Relaxed structures: R-3m LiRhO2(0001) on I-42d CuInSe2(103)

8 cells of LiRhO2(0001) on 1 of CuInSe2(103), with [1-210] along [010]; the film is strained by −0.7% and −4.7% in the plane and +2.5% along its normal. The learned potential PET-MAD placed the film on the substrate, for up to three pairs of terminations. DFT then relaxed up to 6 Å on each side of the interface, with the rest of the substrate held and the rest of the film rigid, and the same atoms of each slab alone.

The interface (14 Cu, 14 In, 32 Li, 64 O, 32 Rh and 28 Se atoms), relaxed in r2SCAN+rVV10:
184
Lattice="5.7861 0 0 -2.893 10.4423 0 0 0 56" pbc="T T F"
Se 1.65 6.345 7.049
Se 1.608 2.144 7.873
In 0.486 4.49 8.108
Se -1.49 8.426 8.776
In 0.384 0.287 9.102
Cu 2.697 6.506 9.148
Se 4.181 4.542 9.666
Cu 2.765 2.543 9.947
Se 4.184 0.664 10.657
In -0.015 8.8 10.866
Se 1.637 6.852 11.312
In -0.037 4.88 11.718
Se 1.446 2.746 11.992
Cu -0.003 0.86 12.469
Se -1.621 9.291 12.912
Cu 2.893 7.282 13.314
Se -1.446 5.418 13.813
In 2.893 3.263 14.118
Se 4.514 1.254 14.52
In 0 9.687 14.923
Se 1.446 7.532 15.228
Cu 0 5.668 15.727
Se 1.272 3.658 16.129
Cu 0 1.649 16.531
Se -1.446 10.227 17.031
In 2.893 8.072 17.336
Se -1.272 6.063 17.738
In 2.893 4.053 18.14
Se 4.34 1.898 18.445
Cu 2.893 0.034 18.944
Se 1.272 8.467 19.347
Cu 0 6.458 19.749
Se 1.446 4.593 20.248
In 0 2.439 20.553
Se 1.621 0.429 20.955
In 2.893 8.862 21.357
Se -1.446 6.707 21.662
Cu 2.893 4.843 22.162
Se 4.165 2.834 22.564
Cu 2.893 0.824 22.966
Se 1.446 9.402 23.465
In 0 7.248 23.77
Se 1.635 5.25 24.165
In 0.004 3.267 24.572
Se 1.441 1.093 24.829
Cu 2.979 9.615 25.388
Se -1.633 7.574 25.753
Cu 2.639 5.761 26.322
Se 4.286 3.899 26.616
In 3.043 1.623 26.867
Se 1.561 9.938 27.315
Cu 0.468 4.088 27.924
Cu -2.086 10.404 28.089
In -0.473 8.256 28.16
Se 1.35 6.207 28.305
Se 1.44 2.111 28.816
Li -0.01 5.835 30.533
Li 2.761 5.929 30.494
Li -0.061 0.733 30.564
Li 2.788 0.741 30.551
O 1.385 5.039 31.61
O 4.267 5.056 31.563
O -0.074 7.58 31.614
O 2.827 7.59 31.617
O -1.52 10.281 31.588
O 1.373 10.299 31.564
O -0.079 2.372 31.669
O 2.835 2.369 31.703
Rh -0.072 4.113 32.696
Rh 2.83 4.115 32.701
Rh -1.52 6.733 32.711
Rh 1.381 6.733 32.722
Rh -0.07 9.33 32.667
Rh 2.82 9.33 32.67
Rh 1.371 1.507 32.753
Rh 4.276 1.505 32.76
O -1.517 8.459 33.822
O 1.374 8.462 33.826
O -0.065 0.553 33.884
O 2.82 0.559 33.873
O 1.377 3.246 33.857
O 4.274 3.239 33.865
O -0.071 5.813 33.865
O 2.826 5.817 33.875
Li -0.071 2.369 35.108
Li 2.825 2.369 35.106
Li 1.376 4.98 35.086
Li 4.272 4.98 35.086
Li -0.07 7.575 35.086
Li 2.824 7.577 35.089
Li -1.516 10.186 35.084
Li 1.376 10.184 35.084
O 1.378 1.548 36.375
O 4.271 1.548 36.375
O -0.069 4.159 36.375
O 2.824 4.159 36.375
O -1.516 6.77 36.375
O 1.378 6.77 36.375
O -0.069 9.38 36.375
O 2.824 9.38 36.375
Rh -0.069 0.652 37.502
Rh 2.824 0.652 37.502
Rh 1.377 3.263 37.502
Rh 4.27 3.263 37.502
Rh -0.069 5.873 37.502
Rh 2.824 5.873 37.502
Rh -1.516 8.484 37.502
Rh 1.377 8.484 37.502
O -0.069 2.367 38.631
O 2.824 2.367 38.631
O 1.377 4.978 38.631
O 4.27 4.978 38.631
O -0.069 7.588 38.631
O 2.824 7.588 38.631
O -1.516 10.199 38.631
O 1.377 10.199 38.631
Li 1.377 1.521 39.891
Li 4.27 1.521 39.891
Li -0.07 4.132 39.891
Li 2.824 4.132 39.891
Li -1.516 6.742 39.891
Li 1.377 6.742 39.891
Li -0.07 9.353 39.891
Li 2.823 9.353 39.891
O -0.069 0.678 41.151
O 2.824 0.678 41.151
O 1.378 3.289 41.151
O 4.271 3.289 41.151
O -0.069 5.899 41.151
O 2.824 5.899 41.151
O -1.516 8.51 41.151
O 1.378 8.51 41.151
Rh -0.069 2.393 42.278
Rh 2.824 2.393 42.278
Rh 1.377 5.003 42.278
Rh 4.27 5.003 42.278
Rh -0.069 7.614 42.278
Rh 2.824 7.614 42.278
Rh -1.516 10.225 42.278
Rh 1.377 10.225 42.278
O 1.377 1.497 43.407
O 4.27 1.497 43.407
O -0.069 4.107 43.407
O 2.824 4.107 43.407
O -1.516 6.718 43.407
O 1.377 6.718 43.407
O -0.069 9.329 43.407
O 2.824 9.329 43.407
Li 1.379 3.276 44.646
Li 4.272 3.276 44.646
Li -1.514 8.497 44.646
Li 1.379 8.497 44.646
Li -0.068 0.659 44.655
Li 2.825 0.659 44.655
Li -0.068 5.88 44.655
Li 2.825 5.88 44.655
O -0.071 2.41 45.912
O 2.822 2.41 45.912
O 1.376 5.084 45.88
O 4.269 5.084 45.88
O -0.071 7.631 45.912
O 2.822 7.631 45.912
O -1.517 10.305 45.88
O 1.376 10.305 45.88
Rh -0.072 4.148 46.992
Rh 2.821 4.148 46.992
Rh -0.072 9.369 46.992
Rh 2.821 9.369 46.992
Rh 1.375 1.552 47.056
Rh 4.268 1.552 47.056
Rh -1.518 6.774 47.056
Rh 1.375 6.774 47.056
O 1.375 3.289 48.122
O 4.268 3.289 48.122
O -1.518 8.511 48.122
O 1.375 8.511 48.122
O -0.071 0.611 48.188
O 2.822 0.611 48.188
O -0.071 5.832 48.188
O 2.822 5.832 48.188
Li 1.377 4.945 48.987
Li 4.27 4.945 48.987
Li -1.516 10.166 48.987
Li 1.377 10.166 48.987

The strained slab of R-3m LiRhO2(0001) alone (32 Li, 64 O and 32 Rh atoms), relaxed in r2SCAN+rVV10:
128
Lattice="5.7861 0 0 -2.893 10.4423 0 0 0 32" pbc="T T F"
Li -0.068 0.721 6.87
Li 2.826 0.721 6.87
Li -0.068 5.942 6.87
Li 2.825 5.942 6.87
O -0.068 2.388 7.747
O 2.825 2.387 7.747
O 1.379 5.069 7.678
O 4.272 5.069 7.678
O -0.068 7.609 7.747
O 2.825 7.609 7.747
O -1.514 10.29 7.679
O 1.379 10.29 7.679
Rh -0.068 4.122 8.819
Rh 2.825 4.121 8.819
Rh -0.068 9.343 8.819
Rh 2.825 9.343 8.819
Rh 1.379 1.529 8.865
Rh 4.272 1.529 8.865
Rh 1.379 6.75 8.865
Rh -1.514 6.75 8.865
O -0.068 0.593 9.991
O 2.825 0.593 9.991
O 1.379 3.257 9.959
O 4.272 3.257 9.959
O -0.068 5.814 9.991
O 2.825 5.814 9.991
O -1.514 8.478 9.959
O 1.379 8.478 9.959
Li -0.069 2.385 11.237
Li 2.826 2.389 11.238
Li 1.378 5.006 11.221
Li 4.271 5.011 11.221
Li -0.068 7.609 11.238
Li 2.824 7.611 11.239
Li -1.513 10.232 11.222
Li 1.378 10.228 11.22
O 1.38 1.562 12.485
O 4.273 1.562 12.485
O -0.066 4.173 12.485
O 2.827 4.173 12.485
O -1.513 6.783 12.485
O 1.38 6.783 12.485
O -0.066 9.394 12.485
O 2.827 9.394 12.485
Rh -0.067 0.666 13.612
Rh 2.826 0.666 13.612
Rh 1.38 3.277 13.612
Rh 4.273 3.277 13.612
Rh -0.067 5.887 13.612
Rh 2.826 5.887 13.612
Rh -1.513 8.498 13.612
Rh 1.38 8.498 13.612
O -0.067 2.381 14.741
O 2.826 2.381 14.741
O 1.38 4.991 14.741
O 4.273 4.991 14.741
O -0.067 7.602 14.741
O 2.826 7.602 14.741
O -1.513 10.213 14.741
O 1.38 10.213 14.741
Li 1.38 1.535 16.001
Li 4.273 1.535 16.001
Li -0.067 4.146 16.001
Li 2.826 4.146 16.001
Li -1.514 6.756 16.001
Li 1.38 6.756 16.001
Li -0.067 9.367 16.001
Li 2.826 9.367 16.001
O -0.066 0.692 17.26
O 2.827 0.692 17.26
O 1.38 3.303 17.26
O 4.273 3.303 17.26
O -0.066 5.913 17.26
O 2.827 5.913 17.26
O -1.513 8.524 17.26
O 1.38 8.524 17.26
Rh -0.067 2.406 18.387
Rh 2.826 2.406 18.387
Rh 1.38 5.017 18.387
Rh 4.273 5.017 18.387
Rh -0.067 7.628 18.387
Rh 2.826 7.628 18.387
Rh -1.513 10.238 18.387
Rh 1.38 10.238 18.387
O 1.38 1.51 19.517
O 4.273 1.51 19.517
O -0.067 4.121 19.517
O 2.826 4.121 19.517
O -1.513 6.732 19.517
O 1.38 6.732 19.517
O -0.067 9.342 19.517
O 2.826 9.342 19.517
Li -0.065 0.673 20.765
Li 2.828 0.673 20.765
Li 1.382 3.29 20.755
Li 4.275 3.29 20.755
Li -0.065 5.894 20.765
Li 2.828 5.894 20.765
Li -1.511 8.511 20.755
Li 1.382 8.511 20.755
O -0.068 2.423 22.021
O 2.825 2.423 22.021
O 1.378 5.098 21.99
O 4.271 5.098 21.99
O -0.068 7.645 22.021
O 2.825 7.645 22.021
O -1.515 10.319 21.99
O 1.378 10.319 21.99
Rh -0.07 4.161 23.102
Rh 2.824 4.161 23.102
Rh -0.07 9.383 23.102
Rh 2.824 9.383 23.102
Rh 1.378 1.566 23.166
Rh 4.271 1.566 23.166
Rh -1.515 6.787 23.166
Rh 1.378 6.787 23.166
O 1.377 3.303 24.232
O 4.27 3.303 24.232
O -1.516 8.524 24.232
O 1.377 8.524 24.232
O -0.068 0.625 24.297
O 2.825 0.625 24.297
O -0.068 5.846 24.297
O 2.825 5.846 24.297
Li 1.379 4.958 25.097
Li 4.272 4.958 25.097
Li -1.514 10.18 25.097
Li 1.379 10.18 25.097

The interface (14 Cu, 14 In, 32 Li, 64 O, 32 Rh and 28 Se atoms), relaxed in r2SCAN+rVV10:
184
Lattice="5.7861 0 0 -2.893 10.4423 0 0 0 56" pbc="T T F"
Se 4.511 4.413 7.222
Se 4.524 0.731 8.017
Cu 2.993 5.796 8.087
Cu 3.323 2.751 8.433
In 0.45 9.316 9.162
Se 1.503 6.925 9.338
In -0.106 4.821 9.46
Se 1.427 2.701 9.865
Cu 5.545 0.83 10.171
Se -1.619 9.345 10.73
Cu 2.996 7.281 11.221
Se -1.421 5.368 11.674
In 2.863 3.25 11.958
Se 4.518 1.246 12.344
In 0 9.687 12.78
Se 1.446 7.532 13.085
Cu 0 5.668 13.584
Se 1.272 3.658 13.987
Cu 0 1.649 14.389
Se -1.446 10.227 14.888
In 2.893 8.072 15.193
Se -1.272 6.063 15.595
In 2.893 4.053 15.998
Se 4.34 1.898 16.302
Cu 2.893 0.034 16.802
Se 1.272 8.467 17.204
Cu 0 6.458 17.606
Se 1.446 4.593 18.105
In 0 2.439 18.41
Se 1.621 0.429 18.813
In 2.893 8.862 19.215
Se -1.446 6.707 19.52
Cu 2.893 4.843 20.019
Se 4.165 2.834 20.421
Cu 2.893 0.824 20.824
Se 1.446 9.402 21.323
In 0 7.248 21.628
Se 1.621 5.238 22.03
In 0 3.229 22.432
Se 1.446 1.074 22.737
Cu 2.893 9.652 23.237
Se -1.621 7.643 23.639
Cu 2.846 5.667 24.088
Se 4.26 3.739 24.492
In 2.787 1.616 24.96
Se 1.631 10.093 25.122
In 0.007 8.16 25.637
Se 1.193 5.798 25.848
Cu -0.112 3.8 26.419
Se 1.302 2.015 27.07
Cu -2.73 10.387 27.081
In 3.087 6.278 27.463
Se -1.451 8.469 27.788
Se 4.333 4.23 28.385
Se 1.189 10.29 28.544
In 3.053 2.007 29.288
Li -0.048 4.53 30.492
Li 2.917 4.758 30.513
Li -0.051 9.442 30.493
Li 2.794 9.672 30.463
O 2.86 2.74 31.313
O 1.43 0.063 31.443
O -0.022 2.754 31.444
O 1.418 5.343 31.441
O -1.45 5.353 31.507
O 4.311 0.063 31.559
O -0.013 7.957 31.606
O 2.87 7.997 31.579
Rh -0.018 1.027 32.566
Rh 2.865 1.014 32.582
Rh 1.418 3.623 32.561
Rh 4.324 3.618 32.578
Rh -0.015 6.242 32.626
Rh 2.873 6.255 32.614
Rh -1.464 8.848 32.666
Rh 1.427 8.844 32.687
O 1.427 1.939 33.691
O 4.315 1.909 33.691
O -0.018 4.471 33.713
O 2.87 4.511 33.718
O -1.468 7.107 33.775
O 1.433 7.094 33.786
O -0.026 9.829 33.785
O 2.881 9.813 33.779
Li 1.422 0.136 34.999
Li 4.326 0.142 34.998
Li -0.011 2.741 34.992
Li 2.867 2.76 34.979
Li -1.482 5.359 35
Li 1.447 5.371 34.995
Li -0.015 7.945 35.026
Li 2.873 7.974 35.016
O -0.018 0.973 36.262
O 2.875 0.973 36.262
O 1.429 3.583 36.262
O 4.322 3.583 36.262
O -0.018 6.194 36.262
O 2.875 6.194 36.262
O -1.464 8.805 36.262
O 1.429 8.805 36.262
Rh 1.428 1.869 37.389
Rh 4.321 1.869 37.389
Rh -0.018 4.48 37.389
Rh 2.875 4.48 37.389
Rh -1.465 7.09 37.389
Rh 1.428 7.09 37.389
Rh -0.018 9.701 37.389
Rh 2.875 9.701 37.389
O 1.428 0.154 38.518
O 4.321 0.154 38.518
O -0.018 2.765 38.518
O 2.875 2.765 38.518
O -1.465 5.375 38.518
O 1.428 5.375 38.518
O -0.018 7.986 38.518
O 2.875 7.986 38.518
Li -0.019 1 39.778
Li 2.874 1 39.778
Li 1.428 3.611 39.778
Li 4.321 3.611 39.778
Li -0.019 6.221 39.778
Li 2.875 6.221 39.778
Li -1.465 8.832 39.778
Li 1.428 8.832 39.778
O 1.429 1.843 41.037
O 4.322 1.843 41.037
O -0.018 4.454 41.037
O 2.875 4.454 41.037
O -1.464 7.064 41.037
O 1.429 7.064 41.037
O -0.018 9.675 41.037
O 2.875 9.675 41.037
Rh 1.428 0.129 42.164
Rh 4.321 0.129 42.164
Rh -0.018 2.739 42.164
Rh 2.875 2.739 42.164
Rh -1.465 5.35 42.164
Rh 1.428 5.35 42.164
Rh -0.018 7.96 42.164
Rh 2.875 7.96 42.164
O -0.018 1.024 43.293
O 2.875 1.024 43.293
O 1.428 3.635 43.293
O 4.321 3.635 43.293
O -0.018 6.246 43.293
O 2.875 6.246 43.293
O -1.465 8.856 43.293
O 1.428 8.856 43.293
Li 1.43 1.856 44.532
Li 4.323 1.856 44.532
Li -0.017 4.473 44.542
Li 2.876 4.473 44.542
Li -1.463 7.077 44.532
Li 1.43 7.077 44.532
Li -0.017 9.694 44.542
Li 2.876 9.694 44.542
O 1.427 0.048 45.767
O 4.32 0.048 45.767
O -0.02 2.722 45.798
O 2.873 2.722 45.798
O 1.427 5.269 45.767
O 4.32 5.269 45.767
O -0.02 7.944 45.798
O 2.873 7.944 45.798
Rh -0.021 0.984 46.879
Rh 2.872 0.984 46.879
Rh 1.426 3.579 46.943
Rh 4.319 3.579 46.943
Rh -0.021 6.205 46.879
Rh 2.872 6.205 46.879
Rh -1.467 8.8 46.943
Rh 1.426 8.8 46.943
O 1.426 1.843 48.009
O 4.319 1.843 48.009
O -1.467 7.064 48.009
O 1.426 7.064 48.009
O -0.02 4.521 48.074
O 2.873 4.521 48.074
O -0.02 9.742 48.074
O 2.873 9.742 48.074
Li 1.428 0.187 48.874
Li 4.321 0.187 48.874
Li -1.465 5.408 48.874
Li 1.428 5.408 48.874
